Relaxed structures: amorphous SiO2/HfO2 with an oxide layer of 50% Ce and 50% La

Each slab has the added oxide between SiO2 below and HfO2 above. Learned potentials melted, quenched and relaxed it. DFT then relaxed only its middle, for up to 12 steps.

A slab (Ce4Hf24La4O110Si24), relaxed in r2SCAN:
166
Lattice="10.5 0 0 0 10.5 0 0 0 30" pbc="T T F"
O 4.05 3.231 5.442
O 6.595 4.036 5.514
O 1.349 4.02 5.694
O 7.47 6.649 5.705
O 6.12 1.372 5.851
O 3.249 5.728 5.925
O 5.039 7.69 5.86
Si 5.555 2.891 6.026
O 9.084 4.483 6.113
O 6.96 9.418 6.061
Si 2.902 4.169 6.174
Si 7.578 5.099 6.279
Si 6.583 7.89 6.341
O 8.576 0.774 6.533
Si 0.034 3.964 6.679
Si 3.808 7.034 6.689
Si 7.029 0.372 6.787
O 2.605 8.134 6.798
O 0.534 10.145 7.031
O 0.008 2.388 7.066
Si 9.966 0.881 7.343
O 5.448 2.96 7.633
Si 1.488 8.949 7.684
O 2.979 3.756 7.766
O 6.995 5.216 7.814
O 0.316 5.029 7.87
O 6.71 7.757 7.965
O 4.504 6.445 8.063
O 0.514 7.755 8.24
O 6.599 0.377 8.412
Si 6.077 6.374 8.532
Si 4.164 3.02 8.59
O 2.411 9.719 8.77
O 9.461 0.794 8.873
Si 0.559 6.25 8.881
O 3.743 1.508 8.998
O 2.108 6.202 9.4
Si 7.882 0.266 9.518
Si 3.504 0.012 9.684
O 4.551 3.991 9.879
O 4.764 9.433 9.991
O 6.116 6.848 10.085
O 10.102 6.114 10.154
O 7.434 9.298 10.225
Si 6.02 8.484 10.537
O 7.652 1.282 10.721
O 1.562 3.69 10.908
O 2.948 0.505 11.122
Ce 2.374 5.268 11.231
O 6.774 3.619 11.364
Si 5.201 3.88 11.376
Si 7.779 2.378 11.895
O 4.357 2.708 12.094
O 9.196 3.038 12.098
O 4.875 5.326 12.145
La 9.264 5.275 12.067
O 5.739 8.061 12.128
Si 3.35 1.427 12.397
O 7.29 5.951 12.942
Si 5.845 6.573 12.879
O 0.951 5.792 12.978
O 4.276 0.39 13.281
O 2.127 1.921 13.27
O 7.12 1.864 13.278
O 8.523 9.338 13.952
O 5.276 6.664 14.406
O 2.612 8.979 14.442
Ce 6.938 10.376 14.491
Si 0.887 5.836 14.578
Si 3.783 10.094 14.599
La 6.478 3.513 14.95
O 5.072 9.191 14.972
O 10.052 6.587 15.076
Ce 1.13 1.896 15.213
O 8.655 4.228 15.211
O 2.203 6.611 15.164
O 0.325 0.175 15.257
O 0.98 4.372 15.287
O 3.192 0.595 15.73
O 5.748 1.314 15.729
O 4.344 3.476 15.77
Si 5.561 7.571 15.814
Si 2.556 8.074 15.796
La 9.474 8.748 15.929
O 7.029 8.258 15.99
O 8.372 0.388 16.242
O 3.983 7.697 16.494
Ce 9.626 4.868 16.819
La 3.281 5.05 16.89
O 5.847 6.21 16.939
O 1.582 8.769 16.901
Hf 4.25 1.799 17.016
O 2.233 2.667 17.134
O 7.422 2.767 17.116
Si 8.563 1.609 17.236
O 10.072 2.269 17.244
O 0.907 6.079 17.456
O 4.787 3.479 18.444
O 8.528 7.083 18.508
O 2.829 0.729 18.65
O 5.351 0.956 18.707
O 8.189 1.134 18.776
Hf 6.657 6.359 18.787
Hf 1.223 2.433 18.936
O 10.425 4.28 18.88
O 2.847 7.492 18.946
Hf 1.824 9.359 18.852
O 7.584 4.418 19.04
O 2.394 4.33 19.095
Hf 6.588 2.572 19.177
O 0.401 0.355 19.296
Hf 1.252 6.068 19.41
O 5.815 8.041 19.527
O 0.423 8.147 19.631
O 5.123 5.687 20.045
Hf 4.043 0.884 20.306
Hf 9.283 0.827 20.44
Hf 3.954 4.113 20.373
Hf 9.119 4.283 20.438
Hf 4.163 7.519 20.428
Hf 9.107 7.643 20.39
O 10.388 2.542 20.559
O 2.642 2.334 20.723
O 3.112 9.483 20.669
O 5.24 2.524 20.782
O 10.32 5.949 20.793
O 7.887 2.471 20.888
O 7.819 6.085 20.916
O 8.374 9.497 20.857
O 2.75 5.942 20.979
O 9.155 0.723 22.545
O 9.153 4.22 22.547
O 3.901 7.716 22.546
O 9.151 7.718 22.541
O 3.906 0.722 22.552
O 3.904 4.218 22.553
O 1.376 0.721 22.746
O 6.623 0.718 22.743
O 1.373 4.219 22.747
O 6.623 4.217 22.745
O 1.37 7.719 22.736
O 6.621 7.718 22.735
Hf 2.49 2.471 23.037
Hf 7.739 2.468 23.03
Hf 2.487 5.971 23.03
Hf 7.737 5.969 23.024
Hf 2.487 9.468 23.028
Hf 7.737 9.468 23.022
Hf 5.152 0.716 24.137
Hf 10.401 0.718 24.133
Hf 5.151 4.217 24.138
Hf 10.398 4.219 24.136
Hf 5.15 7.716 24.13
Hf 10.398 7.718 24.128
O 3.853 2.471 24.516
O 9.102 2.471 24.507
O 3.852 5.972 24.508
O 9.1 5.974 24.503
O 3.853 9.467 24.503
O 9.102 9.47 24.498
O 1.044 2.469 24.56
O 6.296 2.465 24.556
O 1.043 5.972 24.554
O 6.295 5.969 24.552
O 1.045 9.466 24.552
O 6.297 9.464 24.552

A slab (Ce4Hf24La4O110Si24), relaxed in r2SCAN:
166
Lattice="10.5 0 0 0 10.5 0 0 0 29" pbc="T T F"
O 5.556 5.339 5.021
O 2.915 6.08 5.047
O 4.749 7.971 5.141
O 3.831 10.454 5.06
O 6.627 9.704 5.164
O 1.243 9.675 5.295
Si 4.431 6.442 5.526
O 7.293 3.114 5.573
O 9.223 9.119 5.563
Si 5.069 9.499 5.6
O 1.045 4.351 5.681
O 0.517 7.113 5.68
Si 2.395 0.167 5.858
O 1.891 1.73 5.913
Si 1.555 5.878 5.937
O 9.864 2.401 5.984
Si 6.113 4.17 6.019
Si 0.204 8.68 6.071
Si 7.862 9.688 6.241
Si 0.844 2.901 6.418
O 4.822 3.277 6.491
Si 8.362 2.306 6.55
O 8.015 0.734 6.729
O 4.457 6.346 7.14
O 5.171 9.845 7.199
O 2.683 10.059 7.345
O 6.718 4.893 7.358
O 1.917 5.953 7.518
O 7.599 8.615 7.456
O 0.293 8.938 7.678
O 8.348 3.036 8.021
O 0.941 3.118 8.031
Si 4.509 2.993 8.071
Si 3.371 5.82 8.203
Si 4.021 10.445 8.18
O 3.85 1.557 8.27
Si 7.117 3.914 8.601
O 3.652 4.265 8.62
O 5.846 2.959 9.002
Si 7.935 8.569 9.029
Si 0.191 9.315 9.231
O 8.377 7.047 9.313
O 9.097 9.588 9.477
O 0.936 0.207 9.614
Si 0.63 3.675 9.57
O 10.065 4.909 9.578
O 4.15 9.831 9.649
O 3.197 6.422 9.7
O 6.64 9.104 9.797
O 7.528 4.699 9.934
O 0.698 8.11 10.121
Si 8.787 5.747 10.184
O 1.996 4.131 10.322
O 0.059 2.476 10.57
Si 5.449 9.743 10.633
Si 0.817 1.056 11.007
Si 2.661 5.654 11.114
Ce 3.984 2.747 11.299
O 5.624 0.67 11.358
O 2.352 1.469 11.428
O 3.927 4.764 11.705
O 8.945 6.15 11.727
O 5.299 8.684 11.847
O 1.257 5.699 11.991
O 3.082 7.211 12.065
O 0.121 0.202 12.186
La 0.712 7.977 12.29
Si 4.302 7.889 12.839
O 5.137 2.619 13.108
La 10.137 4.489 13.311
O 7.735 9.341 13.494
Ce 6.111 0.233 13.68
O 3.723 9.191 13.726
O 5.236 6.974 13.757
Ce 7.747 7.052 13.923
O 10.151 6.729 14.045
O 2.869 3.172 14.166
O 8.033 5.16 14.155
O 7.593 1.545 14.349
La 9.814 0.256 14.527
Si 4.466 3.118 14.519
O 0.441 2.323 14.643
O 1.184 8.986 14.647
Si 2.757 9.036 15.076
O 4.921 4.502 15.178
Si 1.67 3.154 15.344
O 4.97 1.847 15.444
O 1.028 4.68 15.445
O 3.072 7.511 15.589
Hf 4.762 6.361 15.83
O 9.012 8.272 15.844
O 6.332 10.194 15.935
Ce 0.44 6.972 16.05
O 6.495 7.314 15.996
O 3.028 10.236 16.076
Hf 7.054 1.791 16.348
O 8.712 0.619 16.609
O 2.464 2.539 16.606
O 8.028 3.462 16.629
Hf 7.481 8.847 16.906
Hf 3.821 1.119 17.302
O 4.47 6.03 17.733
O 1.326 6.928 17.801
O 5.583 2.076 17.875
O 0.237 9.685 17.969
O 0.021 2.417 18.15
Hf 8.993 3.775 18.293
O 9.484 5.79 18.264
O 4.447 9.807 18.349
Hf 9.461 0.541 18.553
O 7.182 7.659 18.695
O 7.621 10.033 18.684
O 2.688 1.32 18.997
O 8.068 2.106 19.09
La 1.94 9.42 19.404
O 2.321 4.5 19.457
O 7.503 4.546 19.502
Hf 4.013 5.918 19.595
Hf 0.87 6.001 19.573
Hf 5.895 9.426 19.619
Hf 1.344 2.629 19.679
Hf 6.244 2.654 19.721
Hf 8.194 6.405 19.762
O 2.47 7.182 19.957
O 0.142 0.827 20.205
O 4.977 4.196 20.21
O 10.332 4.2 20.168
O 9.989 7.434 20.226
O 5.056 7.651 20.237
O 5.452 0.816 20.274
O 1.165 2.471 21.835
O 6.415 2.471 21.833
O 1.166 5.971 21.837
O 6.416 5.973 21.835
O 1.169 9.466 21.84
O 6.416 9.469 21.836
O 3.888 2.479 22.029
O 9.137 2.47 22.027
O 3.887 5.982 22.031
O 9.139 5.974 22.031
O 3.888 9.477 22.031
O 9.14 9.471 22.03
Hf 5.003 0.727 22.317
Hf 10.254 0.722 22.318
Hf 5.003 4.23 22.317
Hf 10.253 4.223 22.318
Hf 5.006 7.728 22.319
Hf 10.257 7.723 22.323
Hf 2.418 2.478 23.419
Hf 7.666 2.47 23.418
Hf 2.418 5.978 23.423
Hf 7.668 5.972 23.42
Hf 2.421 9.475 23.424
Hf 7.669 9.471 23.42
O 1.122 0.727 23.793
O 3.564 0.729 23.842
O 6.371 0.725 23.792
O 8.813 0.721 23.842
O 1.122 4.228 23.793
O 3.564 4.229 23.843
O 6.372 4.226 23.791
O 8.813 4.22 23.841
O 1.127 7.722 23.798
O 6.376 7.723 23.793
O 8.818 7.723 23.848
O 3.57 7.73 23.85

A slab (Ce4Hf24La4O110Si24), relaxed in r2SCAN:
166
Lattice="10.5 0 0 0 10.5 0 0 0 29" pbc="T T F"
O 7.792 6.409 5.044
O 9.318 0.576 5.158
O 4.4 3.028 5.234
O 6.5 4.325 5.197
O 5.131 6.697 5.152
O 0.735 9.336 5.182
O 9.634 3.344 5.328
O 1.735 3.892 5.42
O 2.828 7.731 5.441
O 7.236 1.981 5.483
O 10.344 5.91 5.535
Si 6.416 5.857 5.619
Si 8.843 1.992 5.818
Si 5.953 2.95 5.799
O 9.013 8.357 5.798
Si 0.259 4.372 5.939
Si 9.833 9.723 5.894
Si 9.035 6.769 6
Si 2.049 9.017 6.039
Si 3.193 3.701 6.148
O 2.794 10.474 6.147
Si 3.943 6.858 6.255
O 3.531 5.275 6.629
O 6.294 5.914 7.248
O 3.059 2.506 7.27
O 9.304 1.963 7.387
O 5.747 2.725 7.388
Si 2.815 0.906 7.499
O 4.352 7.884 7.491
O 1.593 8.544 7.522
O 9.842 10.011 7.494
O 0.318 4.396 7.566
O 8.743 6.346 7.572
Si 10.226 0.905 8.221
O 1.346 0.961 8.19
O 3.918 0.04 8.385
Si 7.461 5.685 8.35
O 7.516 4.09 8.667
Si 4.285 8.963 8.707
Si 6.222 3.106 8.883
Si 1.091 4.819 8.883
O 1.634 6.288 8.906
Si 1.633 7.949 9.024
O 5.666 8.818 9.456
O 7.239 6.678 9.604
O 9.687 0.868 9.727
O 6.554 1.755 9.67
O 5.104 3.967 9.684
O 3.052 8.444 9.662
O 0.391 8.359 9.907
O 1.304 3.788 9.998
O 8.061 9.267 10.153
Si 6.905 8.145 10.255
Si 8.896 10.497 10.848
O 2.196 1.558 11.226
Si 6.394 1.422 11.289
Si 4.912 4.032 11.327
Si 1.928 3.093 11.504
O 5.454 0.207 11.633
O 3.356 3.881 11.647
Si 0.221 8.383 11.581
O 7.926 0.978 11.705
O 6.493 7.855 11.792
O 5.863 2.845 11.922
O 5.336 5.473 11.879
O 9.729 7.134 11.865
O 9.936 9.803 11.863
La 3.186 10.159 12.088
O 1.651 8.424 12.231
O 0.918 3.546 12.624
Si 6.231 6.498 12.754
O 7.69 5.79 12.91
Si 9.05 6.627 13.281
O 4.171 9.876 14.03
O 5.546 7.119 14.051
La 6.671 9.51 14.092
O 10.122 5.818 14.157
O 8.629 7.911 14.176
O 6.636 1.184 14.657
Ce 0.661 3.725 14.863
O 2.054 1.816 15.005
O 9.896 1.779 15.104
O 1.462 7.784 15.236
La 3.793 7.991 15.635
La 4.285 1.317 15.681
Hf 0.753 0.429 15.812
Ce 7.886 2.383 15.882
O 2.1 4.675 15.981
Ce 10.237 7.357 15.961
O 5.953 3.349 16.089
O 9.293 4.166 16.14
O 9.707 9.612 16.145
O 5.664 9.527 16.191
O 2.503 9.986 16.293
O 4.028 5.965 17.658
O 7.644 0.642 17.758
O 0.643 0.727 17.773
O 7.755 5.88 17.827
O 0.431 6.01 17.756
O 3.888 3.263 17.905
Ce 5.839 4.6 17.88
O 4.196 0.616 17.967
O 7.766 3.241 18.039
O 0.639 3.407 18.006
Hf 2.343 4.64 18.028
O 4.059 8.565 18.035
O 7.694 8.589 18.038
O 0.643 8.631 18.072
Hf 9.375 4.605 18.242
Hf 5.934 9.806 18.217
Hf 9.327 9.853 18.258
Hf 2.425 9.873 18.366
Hf 7.616 1.909 19.546
Hf 4.131 2.017 19.52
Hf 0.649 2.063 19.521
Hf 4.101 7.148 19.488
Hf 0.595 7.201 19.534
Hf 7.627 7.157 19.49
O 2.324 6.051 19.564
O 5.842 6.073 19.603
O 2.344 0.843 19.727
O 5.933 0.781 19.703
O 9.408 0.828 19.659
O 9.382 6.052 19.776
O 5.837 3.299 19.885
O 5.865 8.564 19.91
O 9.383 8.601 19.946
O 2.367 3.362 19.953
O 9.413 3.352 19.968
O 2.385 8.566 19.982
O 0.625 2.188 21.629
O 4.122 2.189 21.628
O 7.623 2.19 21.63
O 0.625 7.44 21.62
O 4.126 7.441 21.62
O 7.627 7.441 21.622
O 0.625 4.715 21.819
O 4.122 4.715 21.816
O 7.624 4.717 21.818
O 0.625 9.967 21.818
O 4.13 9.968 21.817
O 7.628 9.97 21.815
Hf 2.373 3.598 22.111
Hf 5.873 3.601 22.108
Hf 9.373 3.6 22.11
Hf 2.377 8.852 22.101
Hf 5.878 8.852 22.102
Hf 9.375 8.852 22.104
Hf 0.626 0.935 23.212
Hf 4.128 0.936 23.211
Hf 7.627 0.936 23.212
Hf 0.626 6.188 23.206
Hf 4.124 6.188 23.204
Hf 7.625 6.189 23.206
O 2.373 2.228 23.587
O 5.87 2.233 23.584
O 9.377 2.231 23.584
O 2.376 5.038 23.635
O 5.873 5.043 23.63
O 9.374 5.041 23.633
O 2.374 7.481 23.573
O 5.875 7.484 23.576
O 9.378 7.482 23.578
O 2.378 10.286 23.631
O 5.88 10.289 23.633
O 9.373 10.287 23.636

A slab (Ce4Hf24La4O110Si24), relaxed in r2SCAN:
166
Lattice="10.5 0 0 0 10.5 0 0 0 29" pbc="T T F"
O 3.676 7.601 5.023
O 5.307 5.463 5.238
O 3.082 10.198 5.156
O 2.122 2.226 5.319
O 2.661 4.949 5.313
O 0.123 4.007 5.514
O 5.762 9.239 5.529
Si 3.829 6.07 5.62
O 0.396 0.261 5.747
Si 4.127 9.036 5.701
O 7.866 4.524 5.771
O 7.292 7.121 5.763
O 8.358 9.813 5.826
Si 1.979 0.696 5.895
O 8.884 2.026 5.872
Si 1.704 3.715 5.876
Si 6.698 5.622 6.118
Si 9.169 3.607 6.196
Si 7.172 8.71 6.195
Si 9.377 0.523 6.324
O 3.804 6.419 7.202
O 4.008 9.13 7.318
O 2.336 0.606 7.49
O 1.901 3.538 7.478
O 6.119 5.39 7.67
O 9.402 3.874 7.782
O 7.287 8.563 7.829
O 9.405 0.626 7.951
O 8.967 6.445 8.065
Si 3.455 10.267 8.314
Si 4.685 5.792 8.393
Si 9.754 5.168 8.686
O 0.86 5.498 8.739
Si 8.414 7.812 8.74
O 4.608 0.813 8.836
Si 2.011 4.304 8.891
O 3.639 4.682 9.036
O 9.604 8.844 9.078
Si 9.621 10.452 9.405
O 4.675 6.89 9.573
O 2.916 9.581 9.721
O 1.569 3.413 10.12
O 0.401 0.436 10.208
O 9.152 4.893 10.153
O 8.311 0.342 10.291
O 7.925 7.27 10.251
Si 4.978 1.195 10.394
O 6.374 1.93 10.856
Si 3.744 6.59 10.89
O 2.173 6.236 10.99
O 3.841 2.133 11.065
Si 8.764 6.131 11.117
Si 3.527 9.529 11.243
O 4.978 10.257 11.166
Si 7.76 1.239 11.514
La 1.254 1.888 11.623
O 4.605 5.535 11.732
O 10.168 6.725 11.695
O 3.94 8.007 11.679
O 8.717 2.316 12.216
Si 1.08 6.13 12.223
O 7.825 5.612 12.295
O 2.667 10.175 12.448
O 7.312 0.123 12.635
Ce 4.66 3.513 12.671
O 0.963 4.668 12.916
La 6.09 7.053 12.983
O 1.637 7.184 13.377
O 2.84 2.687 13.655
O 6.028 2.464 13.881
O 5.71 4.992 13.945
La 8.118 3.877 14.066
Si 7.118 10.312 14.189
O 7.597 8.736 14.299
O 4.36 8.085 14.509
Ce 3.21 9.708 14.694
O 5.593 10.495 14.731
Si 1.933 6.684 14.888
Ce 1.613 3.736 14.992
O 3.075 5.534 14.975
O 7.754 6.261 15.001
O 1.095 0.213 15.115
O 7.95 0.769 15.219
O 10.174 2.845 15.21
O 0.62 5.876 15.513
Si 8.115 7.73 15.538
Hf 5.694 1.817 15.813
O 2.023 7.922 15.95
O 9.611 8.152 15.991
Ce 10.003 0.749 16.183
O 7.014 3.416 16.209
La 5.297 5.584 16.207
O 3.776 0.86 16.319
O 4.12 3.234 16.455
O 7.062 7.971 16.754
O 1.658 2.481 17.222
Hf 0.463 7.112 17.228
Si 3.277 2.085 17.305
O 6.123 1.586 17.798
O 9.264 2.166 17.973
O 1.334 5.23 17.976
O 4.577 6.929 18.011
O 8.95 10.142 18.099
O 2.229 10.048 18.187
Hf 7.313 3.306 18.286
O 8.979 4.641 18.272
O 5.832 4.654 18.257
Hf 0.233 3.578 18.493
Hf 7.567 8.71 18.521
O 5.562 9.511 18.502
O 9.411 7.381 18.585
O 1.752 7.599 18.717
Hf 3.634 8.613 18.748
O 3.623 1.834 18.889
Hf 5.645 0.698 19.607
Hf 9.123 0.845 19.736
Hf 5.374 5.966 19.731
O 7.1 7.168 19.738
Hf 1.965 0.637 19.778
O 0.498 2.126 19.826
Hf 8.786 5.931 19.839
Hf 2.176 5.967 19.832
O 7.346 1.993 19.887
O 3.714 4.738 20.198
O 0.256 4.924 20.235
O 7.383 10.005 20.212
O 7.248 4.684 20.282
O 3.753 7.326 20.299
O 0.243 10.104 20.289
O 3.778 10.103 20.282
O 2.017 0.682 21.907
O 5.517 0.685 21.901
O 9.008 0.684 21.904
O 2.019 5.934 21.911
O 5.521 5.936 21.913
O 9.011 5.935 21.915
O 2.022 3.405 22.1
O 5.518 3.408 22.105
O 9.017 3.408 22.103
O 2.02 8.655 22.103
O 5.523 8.654 22.106
O 9.019 8.654 22.103
Hf 0.27 4.521 22.392
Hf 3.77 4.521 22.394
Hf 7.268 4.525 22.397
Hf 0.269 9.77 22.388
Hf 3.772 9.769 22.387
Hf 7.27 9.771 22.387
Hf 2.019 1.932 23.49
Hf 5.518 1.93 23.49
Hf 9.016 1.934 23.489
Hf 2.021 7.184 23.495
Hf 5.522 7.184 23.5
Hf 9.019 7.185 23.499
O 0.262 0.637 23.86
O 3.772 0.635 23.86
O 7.265 0.637 23.861
O 0.27 3.078 23.912
O 3.767 3.077 23.919
O 7.268 3.079 23.919
O 0.271 5.887 23.867
O 3.77 5.887 23.869
O 7.267 5.888 23.877
O 0.27 8.33 23.917
O 3.771 8.329 23.917
O 7.272 8.332 23.922

A slab (Ce4Hf24La4O110Si24), relaxed in r2SCAN:
166
Lattice="10.5 0 0 0 10.5 0 0 0 30" pbc="T T F"
O 2.317 4.683 5.464
O 10.159 4.002 5.627
O 4.77 3.497 5.658
O 4.715 6.122 5.735
O 7.372 3.883 6.017
Si 3.841 4.795 6.057
O 1.594 2.268 6.238
Si 1.159 3.825 6.253
O 6.919 7.622 6.269
O 6.469 1.469 6.49
Si 6.066 3.047 6.541
O 2.811 0.039 6.611
Si 8.874 3.632 6.578
O 8.157 9.908 6.611
Si 5.41 7.195 6.745
O 4.389 8.449 6.813
O 8.982 2.022 6.872
O 9.612 7.793 7.025
Si 7.846 0.887 7.168
Si 8.081 8.376 7.152
Si 2.26 1.358 7.387
Si 3.17 9.232 7.504
O 3.602 4.779 7.656
O 1.856 8.238 7.67
O 1.033 4.197 7.84
O 8.996 4.578 7.901
O 5.712 3.369 8.113
Si 0.318 7.854 8.146
O 3.384 2.216 8.199
O 5.585 6.609 8.26
O 1.217 0.791 8.49
Si 4.162 3.597 8.598
O 7.567 8.204 8.712
O 7.768 0.681 8.753
Si 10.361 4.846 8.754
O 0.245 6.421 8.92
O 3.718 9.927 8.88
O 10.392 9.069 9.122
Si 6.699 6.988 9.402
O 5.506 1.28 9.839
O 7.529 5.697 9.914
Si 1.606 0.281 9.988
Si 7.127 1.471 10.021
Si 4.29 0.281 10.146
O 7.563 3.018 10.095
O 3.935 3.995 10.111
O 9.851 4.383 10.245
O 1.894 9.211 10.46
O 2.896 1.08 10.636
Si 8.213 4.403 10.664
O 5.965 7.624 10.677
Si 0.263 9.094 10.752
O 0.259 0.337 10.955
O 7.639 0.745 11.369
O 4.733 9.856 11.359
Si 3.735 3.877 11.701
O 10.242 8.047 11.778
Si 5.54 8.564 11.901
O 4.697 2.652 12.193
O 2.207 3.567 12.159
O 8.027 4.486 12.254
O 4.252 5.257 12.32
O 6.831 9.117 12.714
Si 7.419 0.137 12.839
O 4.542 7.792 12.87
Ce 1.792 1.586 13.03
La 0.4 6.365 13.394
Si 4.258 6.322 13.535
O 1.421 10.235 13.5
O 6.176 0.967 13.599
Si 5.119 2.236 13.716
O 8.647 0.118 13.855
O 2.813 6.546 14.25
Hf 7.507 4.646 14.267
O 8.705 6.264 14.261
O 3.681 1.808 14.376
O 5.882 3.41 14.469
O 5.441 6.098 14.622
O 0.041 7.964 14.843
O 0.491 1.782 14.899
O 8.777 3.254 14.935
Hf 10.479 9.902 15.004
O 0.571 4.514 15.316
Si 10.255 3.116 15.581
O 4.383 9.933 15.552
La 6.838 0.058 15.94
Ce 8.531 7.326 16.23
La 3.966 7.675 16.157
O 8.9 9.486 16.23
O 7.446 5.303 16.261
O 1.395 9.708 16.413
Ce 3.384 0.805 16.558
O 6.345 8.395 16.612
O 3.688 5.262 16.828
O 5.349 1.84 16.903
O 10.367 2.865 17.207
Ce 5.685 4.857 17.368
La 1.365 5.17 17.5
O 10.259 7.207 17.759
O 2.406 7.467 18.089
O 2.327 3.035 18.228
O 7.413 3.246 18.312
O 4.718 10.155 18.262
O 7.284 0.056 18.425
O 10.133 0.072 18.401
O 7.655 7.142 18.396
Hf 0.826 8.856 18.399
O 2.178 0.207 18.494
O 4.972 6.876 18.535
Hf 0.733 1.736 18.726
Hf 6.074 1.79 18.829
Hf 6.165 8.592 18.78
O 5.049 3.756 19.101
O 9.909 5.062 19.47
Hf 8.543 3.632 19.915
Hf 8.919 6.827 19.856
Hf 3.416 7.133 19.851
O 9.906 8.656 19.947
Hf 8.729 10.475 19.911
O 9.795 1.96 20.039
Hf 3.327 3.332 19.964
Hf 3.525 10.365 19.974
O 4.546 1.593 20.137
O 2.562 5.262 20.175
O 2.085 8.735 20.294
O 4.689 8.689 20.292
O 7.399 8.828 20.404
O 7.344 1.704 20.457
O 2.004 1.769 20.459
O 7.501 5.3 20.464
O 3.309 3.498 22.059
O 8.56 3.495 22.063
O 3.305 7.005 22.057
O 8.557 6.994 22.062
O 3.311 10.496 22.055
O 8.563 10.489 22.063
O 0.784 3.498 22.251
O 6.037 3.496 22.257
O 0.781 6.998 22.251
O 6.032 6.996 22.254
O 0.786 10.497 22.25
O 6.037 10.496 22.256
Hf 1.902 1.747 22.541
Hf 7.152 1.745 22.549
Hf 1.898 5.249 22.542
Hf 7.149 5.248 22.547
Hf 1.901 8.748 22.539
Hf 7.15 8.746 22.547
Hf 4.565 3.495 23.644
Hf 9.817 3.495 23.644
Hf 4.562 6.997 23.642
Hf 9.815 6.996 23.643
Hf 4.564 10.495 23.641
Hf 9.819 10.493 23.643
O 3.273 1.748 24.012
O 8.526 1.748 24.018
O 8.523 5.248 24.017
O 3.269 5.251 24.013
O 8.523 8.745 24.02
O 3.272 8.752 24.013
O 0.466 1.745 24.064
O 5.713 1.745 24.069
O 0.463 5.247 24.066
O 5.71 5.247 24.07
O 0.465 8.746 24.066
O 5.712 8.744 24.069
